Relaxed structures from a DFT study of GaAs (F-43m); under a constant hydrostatic tension of 2 GPa, in shear on (111) along [11-2]

They can include metastable forms, forms that only their symmetry keeps from distorting, and reference structures, such as a clean host or a free molecule. Many lattices were held, and may come from another functional.

The crystal (GaAs), relaxed in r2SCAN with the lattice free, under a hydrostatic tension of 2 GPa:
{"group": "F-43m", "cell": {"a": 5.726}, "sites": [["As", "4c", 0.25, 0.25, 0.25], ["Ga", "4a", 0, 0, 0]]}

The crystal (GaAs), relaxed in r2SCAN with its shear strain held at 1.4% and its other strains free, under a hydrostatic tension of 2 GPa:
{"group": "Cm", "cell": {"a": 6.982, "b": 4.056, "c": 4.074, "beta": 125.53}, "sites": [["As", "2a", 0.2503, 0.5, 0.2505], ["Ga", "2a", 0.4997, 0.5, 0.9995]]}

The crystal (GaAs), relaxed in r2SCAN with its shear strain held at 3.5% and its other strains free, under a hydrostatic tension of 2 GPa:
{"group": "Cm", "cell": {"a": 6.938, "b": 4.066, "c": 4.111, "beta": 125.97}, "sites": [["As", "2a", 0.2507, 0.5, 0.2512], ["Ga", "2a", 0.4993, 0.5, 0.9988]]}

The crystal (GaAs), relaxed in r2SCAN with its shear strain held at 7% and its other strains free, under a hydrostatic tension of 2 GPa:
{"group": "Cm", "cell": {"a": 6.872, "b": 4.084, "c": 4.175, "beta": 126.8}, "sites": [["As", "2a", 0.2514, 0.5, 0.2522], ["Ga", "2a", 0.4986, 0.5, 0.9978]]}

The crystal (GaAs), relaxed in r2SCAN with its shear strain held at 10.5% and its other strains free, under a hydrostatic tension of 2 GPa:
{"group": "Cm", "cell": {"a": 6.813, "b": 4.104, "c": 4.239, "beta": 127.72}, "sites": [["As", "2a", 0.2521, 0.5, 0.253], ["Ga", "2a", 0.4979, 0.5, 0.997]]}

The crystal (GaAs), relaxed in r2SCAN with its shear strain held at 14% and its other strains free, under a hydrostatic tension of 2 GPa:
{"group": "Cm", "cell": {"a": 6.765, "b": 4.122, "c": 4.305, "beta": 128.73}, "sites": [["As", "2a", 0.253, 0.5, 0.2539], ["Ga", "2a", 0.497, 0.5, 0.9961]]}

The crystal (GaAs), relaxed in r2SCAN with its shear strain held at 17.5% and its other strains free, under a hydrostatic tension of 2 GPa:
{"group": "Cm", "cell": {"a": 6.722, "b": 4.142, "c": 4.37, "beta": 129.81}, "sites": [["As", "2a", 0.2539, 0.5, 0.2546], ["Ga", "2a", 0.4961, 0.5, 0.9954]]}

The crystal (GaAs), relaxed in r2SCAN with its shear strain held at 21% and its other strains free, under a hydrostatic tension of 2 GPa:
{"group": "Cm", "cell": {"a": 6.686, "b": 4.16, "c": 4.437, "beta": 130.91}, "sites": [["As", "2a", 0.255, 0.5, 0.2556], ["Ga", "2a", 0.495, 0.5, 0.9944]]}

The crystal (GaAs), relaxed in r2SCAN with its shear strain held at 24.5% and its other strains free, under a hydrostatic tension of 2 GPa:
{"group": "Cm", "cell": {"a": 6.655, "b": 4.179, "c": 4.502, "beta": 132.04}, "sites": [["As", "2a", 0.2561, 0.5, 0.2566], ["Ga", "2a", 0.4939, 0.5, 0.9934]]}

The crystal (GaAs), relaxed in r2SCAN with its shear strain held at 28% and its other strains free, under a hydrostatic tension of 2 GPa:
{"group": "Cm", "cell": {"a": 6.629, "b": 4.198, "c": 4.568, "beta": 133.22}, "sites": [["As", "2a", 0.2573, 0.5, 0.2577], ["Ga", "2a", 0.4927, 0.5, 0.9923]]}

The crystal (GaAs), relaxed in r2SCAN with its shear strain held at 31.5% and its other strains free, under a hydrostatic tension of 2 GPa:
{"group": "Cm", "cell": {"a": 6.605, "b": 4.214, "c": 4.631, "beta": 134.41}, "sites": [["As", "2a", 0.2592, 0.5, 0.2592], ["Ga", "2a", 0.4908, 0.5, 0.9908]]}

The crystal (GaAs), relaxed in r2SCAN with its shear strain held at 35% and its other strains free, under a hydrostatic tension of 2 GPa:
{"group": "Cm", "cell": {"a": 6.571, "b": 4.227, "c": 4.607, "beta": 134.4}, "sites": [["As", "2a", 0.4999, 0, 0.7385], ["Ga", "2a", 0.0001, 0, 0.0115]]}

The crystal (GaAs), relaxed in r2SCAN with its shear strain held at 38.5% and its other strains free, under a hydrostatic tension of 2 GPa:
{"group": "Cm", "cell": {"a": 6.527, "b": 4.237, "c": 4.5, "beta": 133.16}, "sites": [["As", "2a", 0.4995, 0, 0.7356], ["Ga", "2a", 0.0005, 0, 0.0144]]}

The crystal (GaAs), relaxed in r2SCAN with its shear strain held at 45.5% and its other strains free, under a hydrostatic tension of 2 GPa:
{"group": "Cm", "cell": {"a": 6.447, "b": 4.247, "c": 4.292, "beta": 130.61}, "sites": [["As", "2a", 0.4987, 0, 0.7284], ["Ga", "2a", 0.0013, 0, 0.0216]]}

The crystal (GaAs), relaxed in r2SCAN with its shear strain held at 49% and its other strains free, under a hydrostatic tension of 2 GPa:
{"group": "Cm", "cell": {"a": 6.417, "b": 4.24, "c": 4.194, "beta": 129.33}, "sites": [["As", "2a", 0.4982, 0, 0.7234], ["Ga", "2a", 0.0018, 0, 0.0266]]}

The crystal (GaAs), relaxed in r2SCAN with its shear strain held at 42% and its other strains free, under a hydrostatic tension of 2 GPa:
{"group": "Cm", "cell": {"a": 6.486, "b": 4.242, "c": 4.396, "beta": 131.9}, "sites": [["As", "2a", 0.4991, 0, 0.7321], ["Ga", "2a", 0.0009, 0, 0.0179]]}

The crystal (GaAs), relaxed in r2SCAN with its shear strain held at 52.5% and its other strains free, under a hydrostatic tension of 2 GPa:
{"group": "Cm", "cell": {"a": 6.393, "b": 4.224, "c": 4.103, "beta": 128.01}, "sites": [["As", "2a", 0.4974, 0, 0.717], ["Ga", "2a", 0.0026, 0, 0.033]]}

The crystal (GaAs), relaxed in PBEsol with the lattice free, under a hydrostatic tension of 2 GPa:
{"group": "F-43m", "cell": {"a": 5.72}, "sites": [["As", "4c", 0.25, 0.25, 0.25], ["Ga", "4a", 0, 0, 0]]}

The crystal (GaAs), relaxed in PBEsol with its shear strain held at 1.4% and its other strains free, under a hydrostatic tension of 2 GPa:
{"group": "Cm", "cell": {"a": 6.975, "b": 4.052, "c": 4.07, "beta": 125.53}, "sites": [["As", "2a", 0.2503, 0.5, 0.2505], ["Ga", "2a", 0.4997, 0.5, 0.9995]]}

The crystal (GaAs), relaxed in PBEsol with its shear strain held at 3.5% and its other strains free, under a hydrostatic tension of 2 GPa:
{"group": "Cm", "cell": {"a": 6.931, "b": 4.063, "c": 4.107, "beta": 125.97}, "sites": [["As", "2a", 0.2507, 0.5, 0.2512], ["Ga", "2a", 0.4993, 0.5, 0.9988]]}

The crystal (GaAs), relaxed in PBEsol with its shear strain held at 7% and its other strains free, under a hydrostatic tension of 2 GPa:
{"group": "Cm", "cell": {"a": 6.864, "b": 4.081, "c": 4.17, "beta": 126.8}, "sites": [["As", "2a", 0.2514, 0.5, 0.2523], ["Ga", "2a", 0.4986, 0.5, 0.9977]]}

The crystal (GaAs), relaxed in PBEsol with its shear strain held at 10.5% and its other strains free, under a hydrostatic tension of 2 GPa:
{"group": "Cm", "cell": {"a": 6.807, "b": 4.101, "c": 4.234, "beta": 127.74}, "sites": [["As", "2a", 0.2522, 0.5, 0.2532], ["Ga", "2a", 0.4978, 0.5, 0.9968]]}

The crystal (GaAs), relaxed in PBEsol with its shear strain held at 14% and its other strains free, under a hydrostatic tension of 2 GPa:
{"group": "Cm", "cell": {"a": 6.757, "b": 4.122, "c": 4.299, "beta": 128.75}, "sites": [["As", "2a", 0.2531, 0.5, 0.254], ["Ga", "2a", 0.4969, 0.5, 0.996]]}

The crystal (GaAs), relaxed in PBEsol with its shear strain held at 17.5% and its other strains free, under a hydrostatic tension of 2 GPa:
{"group": "Cm", "cell": {"a": 6.712, "b": 4.141, "c": 4.364, "beta": 129.81}, "sites": [["As", "2a", 0.2541, 0.5, 0.255], ["Ga", "2a", 0.4959, 0.5, 0.995]]}

The crystal (GaAs), relaxed in PBEsol with its shear strain held at 21% and its other strains free, under a hydrostatic tension of 2 GPa:
{"group": "Cm", "cell": {"a": 6.674, "b": 4.161, "c": 4.428, "beta": 130.92}, "sites": [["As", "2a", 0.2553, 0.5, 0.256], ["Ga", "2a", 0.4947, 0.5, 0.994]]}

The crystal (GaAs), relaxed in PBEsol with its shear strain held at 24.5% and its other strains free, under a hydrostatic tension of 2 GPa:
{"group": "Cm", "cell": {"a": 6.638, "b": 4.179, "c": 4.491, "beta": 132.08}, "sites": [["As", "2a", 0.2567, 0.5, 0.2572], ["Ga", "2a", 0.4933, 0.5, 0.9928]]}

The crystal (GaAs), relaxed in PBEsol with its shear strain held at 28% and its other strains free, under a hydrostatic tension of 2 GPa:
{"group": "Cm", "cell": {"a": 6.604, "b": 4.198, "c": 4.552, "beta": 133.25}, "sites": [["As", "2a", 0.2585, 0.5, 0.2588], ["Ga", "2a", 0.4915, 0.5, 0.9912]]}

The crystal (GaAs), relaxed in PBEsol with its shear strain held at 35% and its other strains free, under a hydrostatic tension of 2 GPa:
{"group": "Cm", "cell": {"a": 6.537, "b": 4.227, "c": 4.58, "beta": 134.35}, "sites": [["As", "2a", 0.4999, 0, 0.7369], ["Ga", "2a", 0.0001, 0, 0.0131]]}

The crystal (GaAs), relaxed in PBEsol with its shear strain held at 38.5% and its other strains free, under a hydrostatic tension of 2 GPa:
{"group": "Cm", "cell": {"a": 6.487, "b": 4.235, "c": 4.467, "beta": 133.11}, "sites": [["As", "2a", 0.4994, 0, 0.7333], ["Ga", "2a", 0.0006, 0, 0.0167]]}

The crystal (GaAs), relaxed in PBEsol with its shear strain held at 31.5% and its other strains free, under a hydrostatic tension of 2 GPa:
{"group": "Cm", "cell": {"a": 6.575, "b": 4.212, "c": 4.613, "beta": 134.43}, "sites": [["As", "2a", 0.2606, 0.5, 0.2608], ["Ga", "2a", 0.4894, 0.5, 0.9892]]}

The crystal (GaAs), relaxed in RPBE with the lattice free, under a hydrostatic tension of 2 GPa:
{"group": "F-43m", "cell": {"a": 5.883}, "sites": [["As", "4d", 0.25, 0.25, 0.75], ["Ga", "4a", 0, 0, 0]]}

The crystal (GaAs), relaxed in RPBE with its shear strain held at 1.4% and its other strains free, under a hydrostatic tension of 2 GPa:
{"group": "Cm", "cell": {"a": 7.174, "b": 4.166, "c": 4.186, "beta": 125.52}, "sites": [["As", "2a", 0.2502, 0.5, 0.2505], ["Ga", "2a", 0.4998, 0.5, 0.9995]]}

The crystal (GaAs), relaxed in RPBE with its shear strain held at 3.5% and its other strains free, under a hydrostatic tension of 2 GPa:
{"group": "Cm", "cell": {"a": 7.129, "b": 4.176, "c": 4.225, "beta": 125.95}, "sites": [["As", "2a", 0.2506, 0.5, 0.2511], ["Ga", "2a", 0.4994, 0.5, 0.9989]]}

The crystal (GaAs), relaxed in RPBE with its shear strain held at 7% and its other strains free, under a hydrostatic tension of 2 GPa:
{"group": "Cm", "cell": {"a": 7.062, "b": 4.193, "c": 4.291, "beta": 126.76}, "sites": [["As", "2a", 0.2513, 0.5, 0.252], ["Ga", "2a", 0.4987, 0.5, 0.998]]}

The crystal (GaAs), relaxed in RPBE with its shear strain held at 10.5% and its other strains free, under a hydrostatic tension of 2 GPa:
{"group": "Cm", "cell": {"a": 7.005, "b": 4.21, "c": 4.359, "beta": 127.68}, "sites": [["As", "2a", 0.252, 0.5, 0.2527], ["Ga", "2a", 0.498, 0.5, 0.9973]]}

The crystal (GaAs), relaxed in RPBE with its shear strain held at 14% and its other strains free, under a hydrostatic tension of 2 GPa:
{"group": "Cm", "cell": {"a": 6.957, "b": 4.23, "c": 4.427, "beta": 128.69}, "sites": [["As", "2a", 0.2527, 0.5, 0.2533], ["Ga", "2a", 0.4973, 0.5, 0.9967]]}

The crystal (GaAs), relaxed in RPBE with its shear strain held at 17.5% and its other strains free, under a hydrostatic tension of 2 GPa:
{"group": "Cm", "cell": {"a": 6.916, "b": 4.248, "c": 4.497, "beta": 129.75}, "sites": [["As", "2a", 0.2536, 0.5, 0.2542], ["Ga", "2a", 0.4964, 0.5, 0.9958]]}

The crystal (GaAs), relaxed in RPBE with its shear strain held at 21% and its other strains free, under a hydrostatic tension of 2 GPa:
{"group": "Cm", "cell": {"a": 6.881, "b": 4.266, "c": 4.567, "beta": 130.86}, "sites": [["As", "2a", 0.2546, 0.5, 0.2551], ["Ga", "2a", 0.4954, 0.5, 0.9949]]}

The crystal (GaAs), relaxed in RPBE with its shear strain held at 24.5% and its other strains free, under a hydrostatic tension of 2 GPa:
{"group": "Cm", "cell": {"a": 6.854, "b": 4.284, "c": 4.636, "beta": 132.0}, "sites": [["As", "2a", 0.2558, 0.5, 0.2561], ["Ga", "2a", 0.4942, 0.5, 0.9939]]}

The crystal (GaAs), relaxed in RPBE with its shear strain held at 28% and its other strains free, under a hydrostatic tension of 2 GPa:
{"group": "Cm", "cell": {"a": 6.833, "b": 4.301, "c": 4.706, "beta": 133.17}, "sites": [["As", "2a", 0.2571, 0.5, 0.2573], ["Ga", "2a", 0.4929, 0.5, 0.9927]]}

The crystal (GaAs), relaxed in RPBE with its shear strain held at 31.5% and its other strains free, under a hydrostatic tension of 2 GPa:
{"group": "Cm", "cell": {"a": 6.815, "b": 4.313, "c": 4.776, "beta": 134.36}, "sites": [["As", "2a", 0.2588, 0.5, 0.2589], ["Ga", "2a", 0.4912, 0.5, 0.9911]]}

The crystal (GaAs), relaxed in RPBE with its shear strain held at 38.5% and its other strains free, under a hydrostatic tension of 2 GPa:
{"group": "Cm", "cell": {"a": 6.732, "b": 4.335, "c": 4.646, "beta": 133.19}, "sites": [["As", "2a", 0.4997, 0, 0.7361], ["Ga", "2a", 0.0003, 0, 0.0139]]}

The crystal (GaAs), relaxed in RPBE with its shear strain held at 42% and its other strains free, under a hydrostatic tension of 2 GPa:
{"group": "Cm", "cell": {"a": 6.686, "b": 4.34, "c": 4.537, "beta": 131.92}, "sites": [["As", "2a", 0.4994, 0, 0.733], ["Ga", "2a", 0.0006, 0, 0.017]]}

The crystal (GaAs), relaxed in RPBE with its shear strain held at 45.5% and its other strains free, under a hydrostatic tension of 2 GPa:
{"group": "Cm", "cell": {"a": 6.642, "b": 4.338, "c": 4.43, "beta": 130.59}, "sites": [["As", "2a", 0.4989, 0, 0.7287], ["Ga", "2a", 0.0011, 0, 0.0213]]}

The crystal (GaAs), relaxed in RPBE with its shear strain held at 35% and its other strains free, under a hydrostatic tension of 2 GPa:
{"group": "Cm", "cell": {"a": 6.783, "b": 4.324, "c": 4.76, "beta": 134.44}, "sites": [["As", "2a", 0.4998, 0, 0.7387], ["Ga", "2a", 0.0002, 0, 0.0113]]}
